Relaxed structures from a DFT study of these cases:
- Mo(CO)6 adsorbed on a full inhibitor layer of (dimethylamino)trimethylsilane (bound by SiMe3(NMe2) + H* → SiC3H9* + C2H7N; 2.8 per nm²), less one molecule per cell, on amorphous SiO2 with 4.1 OH per nm²
- the reaction Mo(CO)6 → Mo(CO)5* + CO at a full inhibitor layer of (dimethylamino)trimethylsilane (bound by SiMe3(NMe2) + H* → SiC3H9* + C2H7N; 2.8 per nm²), less one molecule per cell, on amorphous SiO2 with 4.1 OH per nm²
- the reaction Mo(CO)6 → Mo(CO)5* + CO at a full inhibitor layer of (dimethylamino)trimethylsilane (bound by SiMe3(NMe2) + H* → SiC3H9* + C2H7N; 2.8 per nm²) on amorphous SiO2 with 4.1 OH per nm²
- Mo(CO)6 adsorbed on a full inhibitor layer of (dimethylamino)trimethylsilane (bound by SiMe3(NMe2) + H* → SiC3H9* + C2H7N; 2.8 per nm²) on amorphous SiO2 with 4.1 OH per nm²

They can include metastable forms and reference structures, such as a clean host or a free molecule. Learned potentials proposed many of the starting structures, and made any amorphous part.

A slab (C14H36MoO65Si32), relaxed in r2SCAN+rVV10 with the first 34 atoms held:
148
Lattice="12.0481 0 0 -0.1842 12.0409 0 0 0 30" pbc="T T F"
H 6.495 8.504 6
H 1.397 2.37 6.221
H 5.891 4.253 6.189
H 11.44 11.547 6.235
O 0.269 11.591 6.618
O 0.771 2.226 6.933
O 8.161 3.645 7.092
H 10.633 4.226 7.212
Si 6.606 3.958 7.436
Si 6.571 8.685 7.449
Si 0.771 0.764 7.654
O 7.192 10.182 7.744
H 2.94 4.14 7.884
Si 9.444 3.98 8.027
O 5.941 2.668 8.148
O 7.549 7.546 8.092
O 5.076 8.57 8.086
O 2.237 0.405 8.21
O 6.488 5.182 8.481
O 9.145 0.083 8.704
O 11.695 0.874 8.784
O 9.067 5.368 8.81
O 3.884 10.753 8.875
O 9.703 2.679 8.951
Si 7.654 6.183 8.968
Si 7.948 10.878 9.001
Si 3.326 0.06 9.346
Si 10.2 1.178 9.301
Si 4.285 9.267 9.312
O 8.806 9.659 9.647
O 2.968 8.441 9.835
O 6.863 11.426 10.101
O 5.329 9.28 10.562
O 2.308 11.819 10.685
Si 3.011 4.298 9.327
O 3.047 5.896 9.443
O 4.473 1.159 9.661
Si 5.357 2.513 9.656
O 4.369 3.734 9.993
O 1.789 3.62 10.151
O 7.315 6.444 10.526
Si 2.866 7.016 10.56
O 6.548 2.637 10.751
O 10.356 1.109 10.909
O 1.415 6.761 11.246
Si 9.226 9.48 11.203
O 10.712 10.023 11.465
O 11.725 3.304 11.574
O 4.142 7.031 11.578
Si 1.294 3.331 11.67
O 9.031 7.965 11.702
Si 7.122 11.47 11.723
O 9.037 3.181 11.775
Si 10.452 2.375 11.933
Si 4.983 8.396 11.914
Si 7.592 2.457 11.97
Si 7.696 7.081 11.953
Si 2.023 0.293 12.141
O 7.907 0.877 12.06
O 8.213 10.361 12.082
O 1.925 1.923 12.201
O 6.419 7.949 12.524
O 0.394 11.723 12.467
O 1.735 4.582 12.643
Si 1.215 6.13 12.731
O 3.997 9.263 12.848
Si 11.355 10.6 12.835
O 5.945 11.209 12.809
O 8.043 5.983 13.078
O 2.877 11.709 13.219
O 10.716 1.855 13.431
O 7.023 2.865 13.43
O 11.781 6.135 13.386
O 0.008 9.28 13.481
O 1.972 7.263 13.641
O 10.239 11.303 13.784
Si 3.398 10.332 13.904
Si 1.138 8.497 14.326
Si 10.178 0.732 14.472
Si 5.958 11.311 14.459
H 4.81 4.622 14.75
Si 8.424 6.169 14.652
O 2.205 9.621 14.744
O 6.081 0.838 14.839
O 8.649 1.183 14.796
Si 7.232 1.964 14.782
O 9.805 7.025 14.789
H 4.128 2.991 14.861
Si 11.32 6.503 14.919
H 6.542 7.375 14.904
O 4.549 10.69 14.959
O 7.161 10.541 15.18
C 4.392 3.882 15.438
O 8.79 4.77 15.376
O 7.231 6.942 15.415
O 0.291 7.697 15.503
H 8.085 4.18 15.718
O 4.341 7.272 15.674
O 10.98 0.703 15.837
H 3.463 4.29 15.845
H 1.356 2.571 15.864
O 11.489 5.263 15.93
H 1.859 0.88 16.039
H 10.681 4.734 16.018
O 7.019 2.94 16.057
C 3.401 7.353 16.33
H 10 10.103 16.293
H 9.243 8.514 16.456
C 1.413 1.731 16.562
Si 5.582 3.466 16.807
Si 7.59 10.318 16.795
C 9.261 9.525 16.854
H 10.022 3.026 17.14
Si 11.769 1.272 17.174
H 6.424 5.764 17.234
H 6.245 8.277 17.242
H 8.669 0.554 17.31
H 4.627 1.226 17.364
H 2.084 2.014 17.371
Mo 1.774 7.57 17.529
H 5.295 9.747 17.516
H 6.922 0.483 17.559
C 6.283 9.293 17.632
C 2.189 9.572 17.573
O 2.572 10.643 17.716
C 7.668 11.965 17.663
C 6.058 4.932 17.836
C 1.685 5.556 17.818
C 4.914 2.129 17.907
C 10.78 2.706 17.861
H 9.593 9.479 17.894
H -0.1 10.99 17.945
H 11.405 3.565 18.104
O 1.775 4.461 18.15
H 4.021 2.515 18.406
H 5.19 5.285 18.401
C 11.615 11.921 18.406
H 6.829 4.663 18.561
H 5.627 1.858 18.688
H 6.493 9.231 18.703
H 7.818 11.787 18.732
H 10.244 2.412 18.767
C 0.136 7.834 18.754
H 10.616 11.751 18.813
C 2.951 7.517 19.071
H 0.421 0.1 19.24
O 11.313 7.975 19.48
O 3.656 7.48 19.983
